Relaxed structures from a DFT study of the reaction AlH3(N(CH3)3)* → AlH3* + N(CH3)3* on Al-terminated θ-CuAl2(001) precovered with 2.2 acac per nm²

They can include metastable forms and reference structures, such as a clean host or a free molecule. Learned potentials proposed many of the starting structures, and made any amorphous part.

A slab (Al80C20Cu30H28O8), relaxed in rev-vdW-DF2 with the first 60 atoms held:
166
Lattice="13.5152 0 0 0 13.5152 0 0 0 27.5" pbc="T T F"
Al 2.275 0.068 6
Al 5.474 0.428 6
Al 13.447 2.275 6
Al 3.131 2.635 6
Al 7.681 2.771 6
Al 10.88 3.131 6
Al 5.338 4.978 6
Al 8.537 5.338 6
Al 13.087 5.474 6
Al 2.771 5.834 6
Al 10.744 7.681 6
Al 0.428 8.041 6
Al 4.978 8.177 6
Al 8.177 8.537 6
Al 2.635 10.384 6
Al 5.834 10.744 6
Al 10.384 10.88 6
Al 0.068 11.24 6
Al 8.041 13.087 6
Al 11.24 13.447 6
Cu 0 0 7.218
Cu 9.461 1.352 7.218
Cu 5.406 2.703 7.218
Cu 1.352 4.055 7.218
Cu 10.812 5.406 7.218
Cu 6.758 6.758 7.218
Cu 2.703 8.109 7.218
Cu 12.164 9.461 7.218
Cu 8.109 10.812 7.218
Cu 4.055 12.164 7.218
Al 3.987 0.924 8.435
Al 7.186 1.284 8.435
Al 11.736 1.419 8.435
Al 1.419 1.779 8.435
Al 9.393 3.627 8.435
Al 12.591 3.987 8.435
Al 3.627 4.122 8.435
Al 6.826 4.482 8.435
Al 1.284 6.33 8.435
Al 4.482 6.69 8.435
Al 9.033 6.826 8.435
Al 12.232 7.186 8.435
Al 6.69 9.033 8.435
Al 9.889 9.393 8.435
Al 0.924 9.529 8.435
Al 4.122 9.889 8.435
Al 12.096 11.736 8.435
Al 1.779 12.096 8.435
Al 6.33 12.232 8.435
Al 9.529 12.591 8.435
Cu 0 0 9.653
Cu 9.461 1.352 9.653
Cu 5.406 2.703 9.653
Cu 1.352 4.055 9.653
Cu 10.812 5.406 9.653
Cu 6.758 6.758 9.653
Cu 2.703 8.109 9.653
Cu 12.164 9.461 9.653
Cu 8.109 10.812 9.653
Cu 4.055 12.164 9.653
Al 10.607 7.712 10.72
Al 10.413 11.009 10.745
Al 0.155 11.212 10.725
Al 2.264 0.078 10.845
Al 5.481 0.401 10.801
Al 3.115 2.639 10.825
Al 7.717 2.748 10.779
Al 5.293 4.991 10.827
Al 8.539 5.306 10.754
Al 13.124 5.545 10.753
Al 5.813 10.67 10.773
Al 13.423 2.307 10.922
Al 10.889 3.119 10.898
Al 2.737 5.862 10.892
Al 0.493 8.103 10.889
Al 8.056 8.539 10.908
Al 2.675 10.334 10.867
Al 8.073 13.055 10.887
Al 11.269 0.049 10.968
Al 4.97 8.099 10.953
Cu 13.486 0.004 12.103
Cu 5.429 2.682 12.104
Cu 10.793 5.42 12.113
Cu 6.762 6.676 12.085
Cu 12.14 9.46 12.072
Cu 8.085 10.781 12.134
Cu 4.002 12.153 12.111
Cu 9.467 1.26 12.164
Cu 1.341 4.113 12.197
Cu 2.724 8.085 12.219
Al 12.324 7.181 12.856
Al 9.853 9.287 12.884
Al 3.724 4.166 13.042
Al 7.131 4.292 12.983
Al 12.123 11.683 12.969
Al 1.689 11.922 13.035
Al 3.895 0.955 13.081
Al 7.126 1.187 13.058
Al 4.294 9.881 13.101
Al 6.231 12.178 13.086
Al 1.395 1.757 13.199
Al 12.702 4.382 13.27
Al 8.895 6.473 13.27
Al 9.698 3.395 13.359
Al 4.574 6.66 13.423
Al 0.872 9.449 13.422
Al 9.236 12.526 13.441
Al 6.745 8.909 13.47
Al 1.633 6.237 13.566
Al 11.907 1.204 13.908
O 9.349 8.055 14.175
O 0.006 6.959 14.256
O 10.883 12.122 14.267
O 11.103 2.808 14.534
O 0.144 1.72 14.614
O 5.467 7.125 14.951
C 0.261 8.268 15.032
C 8.066 8.39 14.981
H 11.65 8.819 14.991
O 8.357 12.802 14.982
C 11.984 3.913 15.137
H 10.333 5.345 15.182
O 2.487 6.211 15.151
C 11.35 13.225 15.201
H 13.367 12.364 15.38
H 8.819 10.373 15.528
H 5.687 4.536 15.559
C 6.471 6.531 15.6
C 7.721 7.086 15.614
C 12.471 8.663 15.704
C 0.315 2.383 15.826
C 11.071 4.882 15.856
C 8.469 9.441 16
C 12.503 12.643 16.01
C 8.933 13.438 16.032
C 10.265 0.128 16.132
H 2.407 2.05 16.104
C 12.992 3.394 16.091
C 2.245 7.103 16.143
C 1.281 8.05 16.081
H 12.616 9.611 16.244
C 6.169 5.227 16.276
H 11.67 5.696 16.291
H 8.474 6.625 16.269
H 12.159 7.899 16.439
H 7.229 1.099 16.586
H 7.594 9.698 16.617
H 12.164 11.753 16.568
C 1.459 1.912 16.656
H 10.523 4.368 16.668
H 7.081 4.758 16.669
H 9.264 9.062 16.669
H 12.851 13.387 16.741
H 1.384 0.838 16.888
H 1.19 8.718 16.942
H 10.623 0.684 17.003
H 13.109 3.928 17.038
C 7.94 0.392 17.05
H 5.45 5.37 17.096
H 4.17 7.217 17.079
C 3.135 6.954 17.34
H 7.344 13.057 17.421
H 1.516 2.482 17.592
H 3.13 5.907 17.684
H 8.428 0.885 17.901
H 2.804 7.598 18.163
